Relaxed structures from a DFT study of an O vacancy in amorphous InGaZnO4 of low density (5.53 g/cm³)

They can include metastable forms and reference structures, such as a clean host or a free molecule. Learned potentials proposed many of the starting structures, and made any amorphous part.

A periodic cell (Ga24In24O95Zn24, charge +2), relaxed in r2SCAN:
167
Lattice="13.1425 0 0 0 13.1425 0 0 0 13.1425" pbc="T T T"
O 3.63 0.117 0.118
Zn 9.853 7.15 0.115
Zn 5.219 4.356 0.196
Zn 7.49 2.11 0.301
O 11.714 7.367 0.308
O 5.399 10.785 0.275
O 11.234 0.987 0.419
O 3.459 5.238 0.702
O 11.289 4.09 0.821
Ga 8.348 9.627 0.943
Ga 6.586 12.139 0.899
Zn 2.292 3.632 1.124
In 12.629 5.625 1.089
In 11.7 9.88 1.141
O 4.009 7.965 1.198
Ga 2.121 8.51 1.286
O 2.845 10.25 1.344
O 0.858 13.043 1.282
O 6.953 8.407 1.354
O 6.077 5.492 1.531
Ga 5.243 9.341 1.454
O 8.038 11.284 1.476
Ga 12.268 0.339 1.746
O 9.041 6.199 1.785
O 9.906 9.053 1.785
Zn 3.906 0.794 1.901
In 9.465 4.082 1.851
Ga 4.421 6.311 1.939
O 8.046 2.491 2.147
O 3.73 2.686 2.094
O 0.398 9.453 2.101
O 5.847 0.102 2.233
Ga 7.251 6.739 2.232
O 11.751 11.74 2.258
O 0.898 4.307 2.358
In 1.596 11.463 2.42
O 1.6 7.288 2.786
O 12.03 6.726 2.945
O 12.322 1.544 3.171
In 10.055 7.615 3.244
O 5.56 10.026 3.152
O 3.225 12.708 3.284
O 5.375 7.1 3.426
Ga 1.531 5.614 3.537
Ga 0.03 8.195 3.485
In 6.865 1.66 3.564
O 10.437 3.994 3.742
O 3.42 5.279 3.65
Ga 3.848 3.373 3.761
O 7.995 7.403 3.926
In 5.155 11.88 3.875
In 0.329 2.994 4.127
O 11.441 9.323 4.068
Zn 6.466 8.667 4.16
In 10.576 1.972 4.278
In 11.956 11.345 4.347
O 5.534 3.146 4.381
O 0.888 11.552 4.363
Zn 11.63 5.399 4.479
O 2.346 2.853 4.741
Ga 4.335 6.51 4.817
O 6.109 0.268 4.88
O 8.654 1.513 4.95
O 0.366 5.005 4.864
O 10.875 13.025 5.059
O 10.437 6.79 5.212
O 0.238 8.069 5.314
In 2.46 12.677 5.281
O 3.253 7.772 5.492
O 3.987 11.308 5.578
Zn 8.57 6.412 5.654
Zn 9.042 12.778 5.678
O 11.972 2.465 5.841
In 11.469 8.503 6.034
O 6.129 8.877 6.028
Zn 6.039 4.058 6.068
O 1.099 0.833 6.183
O 5.205 5.741 6.188
O 7.783 11.53 6.219
O 3.688 1.002 6.422
Ga 5.511 0.962 6.445
Zn 8.373 2.72 6.436
O 7.972 4.712 6.375
In 4.083 9.476 6.423
Ga 2.33 2.232 6.521
Zn 1.625 7.651 6.526
In 12.286 0.399 6.663
O 12.292 11.357 6.682
Zn 7.888 9.659 6.816
O 6.501 2.416 7
O 9.908 9.522 7.091
O 8.209 7.587 7.256
In 6.102 7.178 7.434
O 2.14 9.468 7.422
Zn 0.786 10.769 7.497
Zn 11.603 3.266 7.583
O 9.527 12.773 7.824
O 2.218 3.352 7.891
O 5.86 12.962 7.861
O 9.595 3 7.954
O 11.678 7.864 7.987
Zn 10.685 11.08 7.992
Ga 7.621 12.198 8.014
O 1.413 6.857 8.298
O 4.711 8.537 8.274
Ga 9.776 7.923 8.359
In 8.208 4.823 8.494
O 11.979 1.272 8.565
O 12.443 4.602 8.575
Zn 1.254 4.896 8.652
O 7.382 10.517 8.728
O 9.794 6.085 8.942
O 6.429 5.858 8.963
O 1.107 11.936 8.968
In 9.72 1.283 9.139
Ga 13.071 7.644 9.119
Ga 5.845 0.877 9.383
In 2.758 8.64 9.375
O 7.658 0.419 9.62
O 5.006 2.531 9.61
Zn 3.03 2.783 9.598
In 5.718 9.88 9.665
O 11.389 10.769 9.724
Ga 11.316 5.4 9.795
In 2.927 12.333 9.919
Ga 0.043 1.132 9.994
O 9.462 8.712 10.005
O 3.8 10.42 9.997
O 0.762 9.004 10.086
O 1.932 1.184 10.186
O 7.696 3.793 10.302
O 2.129 4.38 10.442
Zn 5.383 6.662 10.459
O 12.374 6.72 10.532
O 4.781 13.082 10.55
O 3.542 7.238 10.637
In 0.136 10.972 10.682
Ga 5.907 3.649 10.758
O 6.443 8.298 10.787
O 12.692 2.628 11.034
O 10.477 4.306 10.982
Ga 8.176 8.003 11.142
Ga 10.29 10.079 11.096
O 9.913 1.242 11.161
O 12.832 13 11.332
Zn 8.318 13.004 11.415
O 5.111 5.085 11.511
Ga 0.956 3.603 11.649
Ga 8.769 4.623 11.568
O 2.006 11.633 11.75
O 9.601 11.641 11.79
In 2.591 6.121 12.045
O 8.569 6.39 11.955
Zn 12.904 7.963 12.01
Zn 11.007 12.91 12.057
Zn 5.053 0.9 12.232
O 11.954 9.909 12.2
In 10.975 2.738 12.362
In 1.585 0.453 12.537
O 5.822 2.702 12.468
O 9.039 9.013 12.463
O 0.807 5.106 12.697
O 6.981 0.292 12.753
O 1.802 2.476 12.831
O 1.504 7.795 12.877
Zn 3.55 11.248 12.911
O 8.83 3.459 12.989

A periodic cell (Ga24In24O95Zn24, charge +2), relaxed in HSE06:
167
Lattice="13.1425 0 0 0 13.1425 0 0 0 13.1425" pbc="T T T"
O 3.626 0.125 0.122
Zn 9.839 7.13 0.106
Zn 5.239 4.392 0.164
Zn 7.485 2.118 0.303
O 11.698 7.266 0.274
O 5.397 10.794 0.302
O 11.234 0.986 0.416
O 3.47 5.259 0.686
O 11.287 4.042 0.837
Ga 8.361 9.626 0.945
Ga 6.593 12.142 0.914
Zn 2.297 3.642 1.107
In 12.612 5.58 1.073
O 4.011 7.994 1.204
In 11.689 9.959 1.164
Ga 2.111 8.515 1.291
O 0.839 13.029 1.281
O 6.966 8.412 1.362
O 2.802 10.256 1.354
O 6.082 5.517 1.517
Ga 5.264 9.344 1.465
O 8.045 11.279 1.472
Ga 12.262 0.361 1.754
O 9.046 6.182 1.791
O 9.931 9.056 1.771
Zn 3.908 0.794 1.908
In 9.468 4.066 1.854
Ga 4.433 6.335 1.916
O 3.689 2.679 2.113
O 0.358 9.467 2.11
O 5.851 0.104 2.242
O 8.024 2.513 2.151
Ga 7.266 6.74 2.225
O 0.894 4.328 2.34
O 11.728 11.775 2.288
In 1.588 11.475 2.432
O 1.597 7.317 2.793
O 12.022 6.741 2.931
O 12.326 1.566 3.174
In 10.057 7.624 3.231
O 5.577 10.041 3.153
O 3.231 12.695 3.287
O 5.357 7.1 3.42
Ga 1.525 5.634 3.515
Ga 0.012 8.202 3.48
In 6.872 1.664 3.569
O 10.445 3.976 3.737
O 3.399 5.275 3.662
Ga 3.824 3.371 3.768
O 7.997 7.404 3.908
In 5.158 11.884 3.881
In 0.328 3.022 4.104
O 11.415 9.348 4.093
Zn 6.456 8.659 4.16
In 10.603 1.975 4.31
O 5.519 3.139 4.363
In 11.961 11.349 4.367
O 0.882 11.579 4.358
Zn 11.62 5.41 4.456
O 2.316 2.844 4.742
O 0.357 5.017 4.829
Ga 4.319 6.51 4.808
O 6.131 0.262 4.87
O 8.678 1.522 4.948
O 10.901 13.03 5.082
O 10.431 6.803 5.19
O 0.218 8.085 5.308
In 2.475 12.671 5.274
O 3.256 7.775 5.498
O 3.984 11.293 5.567
Zn 8.573 6.422 5.652
Zn 9.056 12.787 5.685
O 12.012 2.455 5.846
Zn 6.048 4.068 6.039
In 11.453 8.494 6.034
O 6.125 8.877 6.027
O 1.138 0.78 6.247
O 5.223 5.756 6.161
O 7.803 11.534 6.228
O 3.709 1.014 6.361
Ga 5.526 0.968 6.428
Zn 8.376 2.725 6.445
O 7.983 4.718 6.384
In 4.082 9.47 6.422
Ga 2.333 2.215 6.516
Zn 1.615 7.669 6.515
In 12.315 0.395 6.672
O 12.305 11.367 6.701
Zn 7.891 9.665 6.827
O 6.502 2.426 6.969
O 9.915 9.515 7.107
O 8.209 7.586 7.257
In 6.099 7.183 7.416
O 2.152 9.469 7.422
Zn 0.794 10.771 7.53
Zn 11.608 3.242 7.6
O 9.521 12.764 7.848
O 5.873 12.982 7.849
O 2.236 3.346 7.875
O 9.602 2.978 7.96
O 11.675 7.861 7.982
Zn 10.699 11.075 8.008
Ga 7.62 12.194 8.014
O 1.402 6.858 8.284
O 4.711 8.53 8.267
Ga 9.778 7.925 8.367
In 8.203 4.85 8.49
O 11.99 1.251 8.569
O 12.442 4.592 8.582
Zn 1.258 4.891 8.639
O 7.352 10.522 8.728
O 6.428 5.876 8.938
O 9.796 6.082 8.944
O 1.118 11.92 9.006
In 9.716 1.271 9.137
Ga 13.073 7.648 9.112
Ga 5.844 0.864 9.383
In 2.757 8.642 9.37
O 7.651 0.411 9.627
O 5.019 2.519 9.611
Zn 3.031 2.777 9.587
In 5.708 9.86 9.658
O 11.398 10.746 9.747
Ga 11.321 5.401 9.794
Ga 0.047 1.118 10.005
O 9.45 8.71 10.012
O 3.804 10.414 9.98
In 2.923 12.319 9.951
O 0.767 9.013 10.063
O 1.93 1.176 10.188
O 7.705 3.816 10.286
O 2.123 4.366 10.437
Zn 5.366 6.662 10.438
O 12.377 6.726 10.519
O 4.77 13.084 10.544
O 3.514 7.227 10.63
Ga 5.923 3.637 10.749
In 0.138 10.96 10.697
O 6.434 8.3 10.788
O 12.692 2.611 11.046
O 10.493 4.321 11.002
O 9.916 1.239 11.149
Ga 8.164 8.002 11.145
Ga 10.289 10.07 11.109
O 12.838 12.985 11.338
Zn 8.316 12.995 11.418
O 5.136 5.079 11.483
Ga 0.963 3.585 11.642
Ga 8.779 4.621 11.564
O 2.004 11.634 11.767
O 9.606 11.635 11.79
O 8.555 6.384 11.943
In 2.565 6.133 12.044
Zn 12.881 7.943 12.034
Zn 11.008 12.914 12.051
Zn 5.057 0.895 12.23
O 11.946 9.899 12.233
In 10.973 2.729 12.356
In 1.581 0.445 12.55
O 5.827 2.707 12.461
O 9.029 9.005 12.465
O 0.821 5.085 12.698
O 6.982 0.288 12.764
O 1.79 2.461 12.833
O 1.495 7.794 12.887
Zn 3.544 11.255 12.948
O 8.834 3.461 12.985

A periodic cell (Ga24In24O95Zn24, charge +2), relaxed in r2SCAN:
167
Lattice="13.1425 0 0 0 13.1425 0 0 0 13.1425" pbc="T T T"
O 3.675 0.158 0.078
Zn 9.962 7.193 0.079
O 5.445 10.841 0.194
Zn 7.524 2.129 0.3
Zn 5.218 4.355 0.267
O 11.818 7.473 0.292
O 11.191 0.993 0.352
O 11.327 4.166 0.75
O 3.503 5.3 0.788
Ga 6.631 12.192 0.828
Ga 8.416 9.676 0.885
In 12.684 5.684 1.076
O 4.077 8.052 1.104
In 11.769 9.829 1.079
O 0.877 0.003 1.226
Zn 2.332 3.671 1.165
O 7.019 8.447 1.279
Ga 2.166 8.56 1.273
O 2.871 10.311 1.297
Ga 5.322 9.403 1.373
O 8.091 11.338 1.387
O 6.153 5.583 1.489
Ga 12.256 0.352 1.664
O 9.155 6.229 1.735
O 9.943 9.073 1.749
In 9.526 4.096 1.827
Zn 3.935 0.841 1.857
Ga 4.513 6.436 1.884
O 3.766 2.724 2.134
Ga 7.39 6.779 2.11
O 0.461 9.448 2.078
O 5.883 0.127 2.184
O 8.046 2.53 2.154
O 11.836 11.723 2.151
O 0.896 4.343 2.339
In 1.597 11.531 2.33
O 1.658 7.284 2.783
O 12.055 6.754 2.925
O 12.258 1.581 3.062
O 5.625 10.043 3.086
In 10.084 7.67 3.241
O 3.235 12.752 3.228
O 5.232 7.11 3.462
Ga 0.08 8.202 3.465
In 6.87 1.647 3.561
Ga 1.527 5.617 3.566
O 10.473 4.002 3.713
In 5.124 11.88 3.805
Ga 3.76 3.289 3.862
O 3.324 5.156 3.876
O 7.973 7.389 3.853
In 0.235 3.026 4.048
O 11.469 9.334 4.021
Zn 6.402 8.614 4.129
In 10.548 1.958 4.234
In 11.981 11.364 4.258
O 0.904 11.576 4.266
O 5.451 3.01 4.503
Zn 11.613 5.449 4.48
O 2.196 2.687 4.705
O 6.133 0.21 4.863
O 0.321 5.005 4.855
Ga 4.26 6.453 4.864
O 10.865 13.009 4.906
O 8.636 1.542 4.965
O 10.422 6.843 5.198
In 2.425 12.694 5.224
O 0.25 8.075 5.296
O 3.957 11.302 5.502
Zn 8.556 6.407 5.62
O 3.268 7.773 5.568
O 11.957 2.437 5.791
Zn 9.124 12.856 5.779
In 11.496 8.587 6.011
O 6.151 8.933 6.004
Zn 6.014 4.033 6.115
O 5.234 5.743 6.204
O 1.031 0.675 6.327
O 3.623 1.041 6.309
Ga 5.437 0.996 6.347
O 7.942 4.711 6.37
In 4.092 9.508 6.427
O 7.874 11.638 6.405
Ga 2.171 2.161 6.527
Zn 8.357 2.727 6.458
Zn 1.617 7.694 6.538
O 12.316 11.248 6.567
In 12.141 0.358 6.697
Zn 7.879 9.679 6.834
O 6.475 2.361 7.066
O 9.881 9.541 7.06
O 8.201 7.584 7.219
In 6.097 7.207 7.422
O 2.157 9.503 7.432
Zn 0.814 10.83 7.443
Zn 11.669 3.301 7.514
O 10.136 12.973 7.593
O 5.6 12.989 7.828
O 9.604 3.055 7.934
O 2.167 3.346 7.855
Zn 10.742 11.068 7.929
O 11.675 7.899 7.952
Ga 7.269 12.162 8.044
O 1.409 6.897 8.308
Ga 9.773 7.932 8.312
O 4.717 8.563 8.282
O 12.443 4.67 8.519
In 8.211 4.839 8.492
O 12.108 1.465 8.561
Zn 1.248 4.925 8.628
O 7.247 10.486 8.744
O 9.786 6.113 8.928
O 6.448 5.906 8.974
O 1.17 11.928 8.953
In 9.864 1.31 9.05
Ga 13.047 7.669 9.107
Ga 5.826 1.023 9.258
O 7.674 0.395 9.374
In 2.738 8.66 9.37
O 5.004 2.647 9.604
Zn 3.025 2.84 9.563
O 11.44 10.756 9.659
Ga 11.313 5.417 9.76
In 5.67 9.8 9.791
O 9.447 8.752 9.943
In 2.981 12.371 9.893
Ga 0.098 1.227 9.99
O 0.751 8.998 10.123
O 3.782 10.425 10.088
O 1.98 1.226 10.187
O 7.668 3.85 10.327
O 2.149 4.436 10.404
O 4.838 0.037 10.48
Zn 5.407 6.664 10.465
O 12.34 6.747 10.519
O 3.588 7.292 10.629
In 0.167 11.025 10.652
Ga 5.888 3.717 10.807
O 10.475 4.285 10.914
O 6.475 8.271 10.894
Ga 10.321 10.105 11.03
O 9.887 1.278 11.077
O 12.756 2.687 11.088
Ga 8.235 8.011 11.13
Zn 8.314 13.06 11.276
O 12.835 13.058 11.276
Ga 8.799 4.639 11.563
O 5.05 5.129 11.574
O 9.587 11.683 11.633
Ga 1.02 3.679 11.662
O 2.018 11.71 11.727
Zn 13.001 8.014 11.947
O 8.661 6.412 11.954
Zn 10.998 12.933 11.971
In 2.686 6.167 12.063
O 11.978 9.979 12.148
Zn 5.085 0.942 12.181
In 10.999 2.76 12.327
O 9.127 9.047 12.417
In 1.635 0.535 12.494
O 5.838 2.747 12.496
O 7.026 0.342 12.668
O 0.887 5.182 12.7
O 1.921 2.557 12.811
O 1.578 7.84 12.858
Zn 3.572 11.284 12.855
O 8.869 3.47 12.983

A periodic cell (Ga24In24O95Zn24, charge +2), relaxed in HSE06:
167
Lattice="13.1425 0 0 0 13.1425 0 0 0 13.1425" pbc="T T T"
O 3.668 0.17 0.089
Zn 9.955 7.192 0.077
Zn 5.239 4.391 0.228
O 5.442 10.857 0.228
Zn 7.52 2.135 0.302
O 11.812 7.426 0.28
O 11.193 0.996 0.353
O 11.319 4.144 0.761
O 3.517 5.322 0.764
Ga 6.638 12.2 0.849
Ga 8.424 9.682 0.892
In 12.667 5.661 1.062
O 4.074 8.086 1.112
In 11.767 9.861 1.089
Zn 2.335 3.681 1.152
O 0.862 13.134 1.224
O 7.027 8.46 1.292
Ga 2.147 8.565 1.285
O 2.826 10.317 1.312
Ga 5.336 9.415 1.39
O 8.094 11.337 1.396
O 6.162 5.615 1.462
Ga 12.249 0.361 1.671
O 9.156 6.221 1.74
O 9.958 9.073 1.741
In 9.521 4.086 1.826
Ga 4.53 6.465 1.845
Zn 3.937 0.842 1.873
Ga 7.401 6.788 2.107
O 0.428 9.444 2.088
O 5.886 0.133 2.198
O 8.027 2.547 2.156
O 3.728 2.718 2.15
O 11.827 11.734 2.167
O 0.892 4.354 2.324
In 1.587 11.546 2.343
O 1.654 7.296 2.792
O 12.045 6.759 2.915
O 12.263 1.595 3.064
O 5.629 10.06 3.098
In 10.085 7.678 3.233
O 3.239 12.738 3.236
O 5.22 7.105 3.445
Ga 0.067 8.196 3.466
In 6.878 1.653 3.568
Ga 1.517 5.621 3.551
O 10.459 3.981 3.705
O 7.977 7.398 3.841
In 5.126 11.887 3.821
Ga 3.749 3.294 3.866
O 3.298 5.151 3.901
In 0.247 3.03 4.036
O 11.443 9.347 4.048
Zn 6.393 8.611 4.129
In 10.571 1.955 4.254
In 11.985 11.36 4.27
O 0.899 11.593 4.263
Zn 11.595 5.438 4.448
O 5.453 3.023 4.469
O 2.185 2.69 4.712
O 0.303 4.999 4.823
Ga 4.248 6.456 4.847
O 6.138 0.217 4.859
O 10.889 13.008 4.912
O 8.658 1.545 4.96
O 10.416 6.842 5.176
In 2.434 12.687 5.223
O 0.232 8.082 5.294
O 3.953 11.291 5.503
Zn 8.556 6.416 5.62
O 3.274 7.777 5.566
O 11.978 2.428 5.793
Zn 9.144 12.86 5.784
In 11.478 8.556 6.009
O 6.148 8.934 6.005
Zn 6.025 4.046 6.082
O 5.256 5.764 6.168
O 1.054 0.651 6.343
O 3.634 1.045 6.269
Ga 5.444 1.002 6.344
O 7.955 4.716 6.379
In 4.09 9.5 6.424
O 7.891 11.648 6.421
Ga 2.178 2.147 6.523
Zn 8.36 2.729 6.463
Zn 1.615 7.707 6.527
O 12.336 11.273 6.58
In 12.161 0.358 6.7
Zn 7.883 9.687 6.843
O 6.475 2.375 7.028
O 9.891 9.533 7.068
O 8.201 7.587 7.222
In 6.096 7.21 7.404
O 2.167 9.5 7.432
Zn 11.669 3.286 7.526
Zn 0.824 10.833 7.468
O 10.157 12.978 7.598
O 2.181 3.332 7.847
O 5.603 13.001 7.825
O 9.61 3.039 7.94
Zn 10.767 11.065 7.931
O 11.672 7.897 7.952
Ga 7.261 12.161 8.046
O 1.401 6.896 8.296
Ga 9.773 7.937 8.323
O 4.713 8.549 8.271
O 12.441 4.663 8.524
In 8.208 4.86 8.486
O 12.124 1.45 8.569
Zn 1.251 4.918 8.621
O 7.219 10.489 8.738
O 6.443 5.912 8.943
O 9.787 6.112 8.929
In 9.884 1.303 9.044
O 1.184 11.91 8.985
Ga 13.05 7.668 9.101
Ga 5.819 0.993 9.277
O 7.664 0.378 9.38
In 2.734 8.658 9.364
O 5.019 2.623 9.608
Zn 3.026 2.833 9.559
O 11.446 10.746 9.674
Ga 11.316 5.417 9.758
In 5.659 9.777 9.771
In 2.975 12.352 9.928
Ga 0.102 1.218 10.005
O 9.44 8.752 9.953
O 0.753 8.999 10.111
O 3.784 10.412 10.061
O 1.979 1.214 10.2
O 7.681 3.876 10.315
O 2.14 4.421 10.403
Zn 5.391 6.659 10.438
O 4.823 0.024 10.491
O 12.346 6.748 10.508
O 3.561 7.277 10.619
In 0.166 11.015 10.66
Ga 5.907 3.703 10.792
O 10.492 4.301 10.937
O 6.47 8.268 10.879
Ga 10.322 10.104 11.036
O 9.892 1.277 11.061
O 12.754 2.673 11.104
Ga 8.224 8.015 11.137
O 12.842 13.043 11.28
Zn 8.319 13.056 11.279
O 5.073 5.117 11.538
Ga 8.81 4.642 11.561
O 9.595 11.681 11.636
Ga 1.022 3.667 11.661
O 2.018 11.71 11.745
O 8.659 6.414 11.945
Zn 12.986 8.005 11.954
Zn 11.001 12.939 11.97
In 2.657 6.182 12.062
Zn 5.089 0.937 12.191
O 11.974 9.971 12.165
In 10.997 2.757 12.327
O 9.111 9.047 12.423
In 1.633 0.53 12.506
O 5.846 2.75 12.486
O 7.029 0.337 12.679
O 0.891 5.171 12.7
O 1.904 2.546 12.815
O 1.571 7.842 12.87
Zn 3.564 11.297 12.901
O 8.872 3.472 12.979

A periodic cell (Ga24In24O95Zn24, charge +2), relaxed in r2SCAN:
167
Lattice="13.1425 0 0 0 13.1425 0 0 0 13.1425" pbc="T T T"
Zn 10.088 7.173 0.107
Zn 7.607 2.073 0.226
Zn 5.316 4.409 0.304
O 5.354 10.806 0.312
O 11.316 1.212 0.389
O 11.971 7.431 0.352
O 11.466 4.272 0.726
O 3.544 5.236 0.665
Ga 6.613 12.164 0.797
Ga 2.322 8.409 0.93
O 4.154 7.931 1.027
Ga 8.466 9.723 0.977
In 11.848 9.713 1
O 7.09 8.397 1.092
O 2.539 10.224 1.125
O 0.896 13.1 1.243
Zn 2.432 3.679 1.314
Ga 5.423 9.254 1.349
In 12.936 5.652 1.356
Ga 12.253 0.326 1.643
O 6.092 5.595 1.628
O 9.248 6.133 1.626
O 10.005 8.904 1.614
O 7.994 11.322 1.564
Zn 3.821 0.623 1.832
In 9.637 4.02 1.759
Ga 7.496 6.722 1.87
O 11.66 11.725 1.954
O 5.781 0.083 2.105
O 8.214 2.288 2.107
Ga 4.365 6.299 2.1
O 1.454 7.263 2.085
O 3.754 2.485 2.179
In 1.414 11.395 2.387
O 0.995 4.273 2.497
O 0.055 9.607 2.584
O 12.158 1.433 3.127
O 12.094 6.689 3.12
O 5.7 9.872 3.084
In 10.111 7.665 3.262
O 3.185 12.42 3.266
In 6.907 1.59 3.533
O 3.628 5.065 3.46
Ga 0.361 7.962 3.455
O 4.86 7.326 3.612
O 7.97 7.343 3.568
In 5.188 11.743 3.629
O 10.302 3.878 3.719
Ga 4.034 3.283 3.773
In 11.733 11.245 4.024
In 10.349 1.806 4.126
Ga 1.629 4.906 4.121
Zn 6.383 8.417 4.165
O 0.56 11.915 4.197
O 10.664 9.516 4.31
In 0.176 2.469 4.453
O 5.658 2.989 4.517
Zn 11.48 5.263 4.522
O 6.234 0.058 4.731
O 2.411 3.131 4.816
O 2.073 6.493 4.871
O 10.628 12.86 4.897
O 0.015 4.448 5.05
Ga 3.921 6.549 4.963
O 8.507 1.552 5.087
O 10.33 6.775 5.222
O 0.212 8.378 5.263
In 2.273 12.404 5.322
Zn 8.354 6.562 5.408
O 4.496 11.459 5.676
Zn 8.896 12.742 5.743
O 0.943 1.022 5.912
O 11.593 2.181 5.862
Zn 6.069 4.162 6.026
O 7.085 8.021 5.952
In 11.359 8.568 5.972
O 7.961 4.895 6.226
O 4.909 5.636 6.21
Ga 5.23 13.091 6.24
O 3.571 0.791 6.261
Zn 8.521 2.953 6.386
Zn 1.614 7.576 6.389
O 3.72 8.034 6.397
Ga 2.382 2.17 6.468
In 12.079 0.243 6.618
O 7.663 11.572 6.59
O 2.077 10.842 6.694
O 12.082 11.294 6.784
Zn 7.633 9.672 6.879
In 3.934 10 7.076
In 5.593 7.327 7.313
O 9.566 9.33 7.276
Zn 11.671 3.256 7.452
O 6.788 3.091 7.581
Zn 0.546 10.842 7.791
O 9.608 12.907 7.806
O 5.952 0.157 7.879
O 2.26 3.197 7.927
O 11.761 8.092 7.917
O 5.87 9.447 7.911
O 9.674 3.226 7.952
Zn 10.489 11.042 7.986
O 1.374 6.762 8.099
Ga 7.717 12.462 8.25
In 8.066 4.897 8.389
O 12.096 1.293 8.515
O 12.473 4.598 8.461
Zn 1.298 4.848 8.504
Ga 10.009 8.047 8.57
Ga 6.308 1.767 8.727
O 9.761 6.21 8.739
O 6.577 6.353 8.82
Ga 0.086 7.733 8.929
In 9.901 1.475 9.107
O 0.91 12.3 9.104
O 3.693 10.339 9.205
O 0.804 9.379 9.422
O 7.802 0.939 9.484
Ga 11.302 5.456 9.568
Zn 3.068 2.754 9.652
O 11.286 10.87 9.703
O 7.581 11.364 9.714
Ga 0.182 0.987 9.908
O 5.031 2.426 9.918
In 5.767 10.412 9.879
In 2.909 12.283 9.874
O 9.446 8.808 10.093
O 7.622 4.119 10.346
O 12.371 6.834 10.28
O 2.106 1.149 10.362
O 2.242 4.434 10.394
Zn 5.573 6.884 10.41
O 3.678 7.342 10.404
In 2.588 9.057 10.553
In 13.135 11.044 10.723
O 4.824 12.347 10.677
Ga 5.925 3.704 10.944
O 10.533 4.547 10.943
O 6.383 8.623 10.898
O 12.895 2.653 10.958
O 10.135 1.496 11.092
Zn 8.082 12.772 11.095
Ga 10.226 10.27 11.152
Ga 8.117 8.228 11.255
O 5.133 5.262 11.499
O 2.147 10.986 11.454
O 12.961 13.066 11.47
Ga 1.002 3.781 11.641
Ga 8.826 4.806 11.581
In 2.991 5.969 11.841
O 9.613 11.886 11.79
Zn 5.118 0.729 11.92
O 8.637 6.593 12.003
Zn 13.129 7.179 11.994
O 11.912 10.059 12.137
Zn 10.968 13.138 12.073
In 11.157 2.927 12.249
O 1.808 7.977 12.306
O 9.034 9.322 12.425
O 6.973 0.281 12.605
In 1.547 0.747 12.564
O 5.869 2.763 12.576
O 0.848 5.401 12.552
O 1.841 2.742 12.899
Zn 3.517 11.309 12.909
O 8.868 3.562 12.951
O 3.547 0.153 13.076
